Relaxed structures from a DFT study of one Mg atom on free-standing pristine monolayer 1T-HfSe2

They can include metastable forms and reference structures, such as a clean host or a free molecule. Learned potentials proposed many of the starting structures, and made any amorphous part.

A slab (Hf16MgSe32), relaxed in r2SCAN+rVV10:
49
Lattice="15.019 0 0 -7.5095 13.0068 0 0 0 17" pbc="T T F"
Se 0.968 2.702 6.411
Se 4.725 2.728 6.428
Se 8.423 2.725 6.41
Se 12.173 2.708 6.435
Se 6.573 5.931 6.415
Se -0.938 5.953 6.413
Se 2.829 5.954 6.419
Se 10.311 5.954 6.422
Se -2.825 9.219 6.409
Se 0.945 9.218 6.419
Se 4.716 9.189 6.416
Se 8.432 9.191 6.431
Se -4.686 12.493 6.415
Se -0.939 12.482 6.42
Se 2.805 12.498 6.424
Se 6.575 12.467 6.454
Hf -0.934 1.71 7.889
Hf -0.946 8.131 7.95
Hf -6.502 11.345 7.892
Hf 4.619 11.339 7.882
Hf 6.566 1.626 8.029
Hf 2.909 1.683 7.958
Hf 10.218 1.688 7.962
Hf -2.823 4.904 7.98
Hf 0.946 4.904 7.983
Hf 4.689 4.879 8.027
Hf 8.446 4.881 8.031
Hf 6.568 8.013 7.961
Hf -4.679 8.114 7.98
Hf 2.794 8.111 7.981
Hf -2.797 11.38 7.98
Hf 0.908 11.371 7.979
Se 8.451 0.534 9.549
Se -0.943 3.78 9.538
Se -2.81 7.052 9.538
Se 0.926 7.052 9.548
Se -4.711 10.306 9.539
Se -0.941 10.288 9.544
Se 2.824 10.305 9.534
Se 4.681 0.537 9.566
Se 0.985 0.573 9.568
Se 12.159 0.563 9.574
Se 2.804 3.791 9.561
Se 6.563 3.794 9.587
Se 10.333 3.791 9.56
Se 4.685 7.056 9.55
Se 8.446 7.057 9.566
Se 6.564 10.246 9.572
Mg 6.575 12.466 10.591

A slab (Hf16MgSe32), relaxed in r2SCAN+rVV10:
49
Lattice="15.019 0 0 -7.5095 13.0068 0 0 0 17" pbc="T T F"
Se 8.445 9.144 6.349
Se -4.641 12.503 6.314
Se 6.511 12.502 6.316
Se 0.934 2.679 6.412
Se 4.744 2.727 6.41
Se 8.443 2.711 6.436
Se 12.147 2.725 6.409
Se 6.582 5.915 6.392
Se 10.307 5.915 6.396
Se -0.952 5.956 6.396
Se 2.823 5.956 6.4
Se -2.847 9.223 6.42
Se 0.936 9.224 6.405
Se 4.716 9.224 6.418
Se -0.906 12.508 6.39
Se 2.779 12.508 6.385
Hf -6.574 11.388 7.609
Hf 2.893 1.683 7.908
Hf 13.997 1.685 7.911
Hf 0.936 4.891 7.945
Hf 6.562 8.023 7.921
Hf 10.331 8.024 7.923
Hf -0.935 8.131 7.946
Hf 2.812 8.134 7.943
Hf -2.722 11.429 7.909
Hf 4.595 11.432 7.912
Hf 6.599 1.643 8.025
Hf 10.294 1.642 8.023
Hf 8.447 4.844 8.029
Hf -2.815 4.881 7.987
Hf 4.685 4.882 7.987
Hf 0.937 11.374 7.979
Se 0.937 0.532 9.455
Se 4.668 0.528 9.528
Se 12.226 0.53 9.53
Se -0.934 3.778 9.526
Se 2.811 3.777 9.528
Se 0.938 7.045 9.517
Se -2.82 7.057 9.518
Se 4.697 7.058 9.519
Se 8.447 7.071 9.537
Se -4.702 10.308 9.46
Se -0.95 10.3 9.526
Se 2.827 10.299 9.525
Se 6.579 10.31 9.461
Se 8.448 0.527 9.564
Se 6.557 3.797 9.58
Se 10.339 3.797 9.584
Mg -6.57 11.379 10.686

A slab (Hf16MgSe32), relaxed in r2SCAN+rVV10:
49
Lattice="15.019 0 0 -7.5095 13.0068 0 0 0 17" pbc="T T F"
Se 0.841 2.721 6.332
Se 4.706 2.719 6.314
Se -4.735 12.377 6.34
Se 8.442 2.725 6.396
Se 12.125 2.725 6.382
Se 2.769 5.906 6.41
Se 10.28 5.939 6.425
Se -1.029 5.953 6.401
Se 6.58 5.953 6.398
Se -2.873 9.145 6.402
Se 8.42 9.143 6.385
Se 0.884 9.184 6.387
Se 4.66 9.184 6.396
Se -1.014 12.455 6.413
Se 2.774 12.454 6.396
Se 6.555 12.457 6.411
Hf 2.78 1.609 7.616
Hf 6.625 1.647 7.909
Hf 13.947 1.655 7.913
Hf 0.815 4.914 7.917
Hf 4.737 4.916 7.906
Hf 2.778 8.117 7.938
Hf -2.849 11.258 7.923
Hf 8.404 11.253 7.917
Hf 0.908 11.357 7.937
Hf 4.654 11.362 7.933
Hf 10.289 1.597 7.976
Hf 8.436 4.873 8.017
Hf 12.133 4.874 8.016
Hf -0.974 8.111 7.982
Hf 6.525 8.115 7.978
Hf 10.286 8.074 8.02
Se 0.905 0.526 9.465
Se 4.648 0.529 9.463
Se 8.399 0.524 9.523
Se 12.174 0.52 9.514
Se -0.957 3.762 9.532
Se 2.779 3.765 9.46
Se 6.509 3.761 9.527
Se 0.907 7.015 9.516
Se 4.651 7.012 9.523
Se -4.732 10.3 9.536
Se -0.98 10.288 9.516
Se 2.778 10.277 9.51
Se 6.534 10.286 9.515
Se 10.286 3.76 9.56
Se -2.842 7.031 9.577
Se 8.396 7.029 9.564
Mg 2.772 1.605 10.686
